Relaxed crystal structures

Al3BN4 (I-42m), relaxed in r2SCAN:
{"group": "I-42m", "cell": {"a": 4.206, "c": 8.304}, "sites": [["B", "2a", 0, 0, 0], ["Al", "2b", 0, 0, 0.5], ["Al", "4d", 0, 0.5, 0.25], ["N", "8i", 0.2222, 0.2222, 0.1148]]}

Al3TaN4 (P63/mmc), relaxed in r2SCAN:
{"group": "P6_3/mmc", "cell": {"a": 2.885, "c": 19.608}, "sites": [["Ta", "2c", "1/3", "2/3", 0.25], ["Al", "2a", 0, 0, 0], ["Al", "4f", "2/3", "1/3", 0.1188], ["N", "4f", "1/3", "2/3", 0.0593], ["N", "4e", 0, 0, 0.1763]]}

AlTa3N4 (P63/mmc), relaxed in r2SCAN:
{"group": "P6_3/mmc", "cell": {"a": 2.925, "c": 21.789}, "sites": [["Al", "2a", 0, 0, 0], ["Ta", "2d", "2/3", "1/3", 0.25], ["Ta", "4f", "2/3", "1/3", 0.1177], ["N", "4f", "1/3", "2/3", 0.0518], ["N", "4f", "1/3", "2/3", 0.1837]]}

Al3NbN4 (P63/mmc), relaxed in r2SCAN:
{"group": "P6_3/mmc", "cell": {"a": 2.891, "c": 19.581}, "sites": [["Nb", "2c", "1/3", "2/3", 0.25], ["Al", "2a", 0, 0, 0], ["Al", "4f", "2/3", "1/3", 0.119], ["N", "4f", "1/3", "2/3", 0.0594], ["N", "4e", 0, 0, 0.1764]]}

Al3VN4 (P63/mmc), relaxed in r2SCAN:
{"group": "P6_3/mmc", "cell": {"a": 2.827, "c": 19.089}, "sites": [["V", "2c", "1/3", "2/3", 0.25], ["Al", "2a", 0, 0, 0], ["Al", "4f", "2/3", "1/3", 0.1225], ["N", "4f", "1/3", "2/3", 0.0611], ["N", "4e", 0, 0, 0.1821]]}

Al3TaN4 (P63mc), relaxed in r2SCAN:
{"group": "P6_3mc", "cell": {"a": 3.063, "c": 20.72}, "sites": [["Ta", "2a", 0, 0, 0], ["N", "2b", "1/3", "2/3", 0.0569], ["Al", "2b", "1/3", "2/3", 0.1455], ["N", "2b", "2/3", "1/3", 0.1778], ["Al", "2b", "2/3", "1/3", 0.2671], ["N", "2b", "1/3", "2/3", 0.2998], ["Al", "2b", "1/3", "2/3", 0.3889], ["N", "2b", "2/3", "1/3", 0.4227]]}

Al3TaN4 (P3m1), relaxed in r2SCAN:
{"group": "P3m1", "cell": {"a": 3.059, "c": 20.799}, "sites": [["N", "1b", "1/3", "2/3", 0], ["Ta", "1a", 0, 0, 0.08], ["N", "1b", "1/3", "2/3", 0.1438], ["Ta", "1a", 0, 0, 0.2153], ["N", "1b", "1/3", "2/3", 0.2717], ["Al", "1b", "1/3", "2/3", 0.3605], ["N", "1c", "2/3", "1/3", 0.3921], ["Al", "1c", "2/3", "1/3", 0.4815], ["N", "1b", "1/3", "2/3", 0.5135], ["Al", "1b", "1/3", "2/3", 0.603], ["N", "1c", "2/3", "1/3", 0.635], ["Al", "1c", "2/3", "1/3", 0.7244], ["N", "1b", "1/3", "2/3", 0.7564], ["Al", "1b", "1/3", "2/3", 0.8458], ["N", "1c", "2/3", "1/3", 0.8777], ["Al", "1c", "2/3", "1/3", 0.967]]}
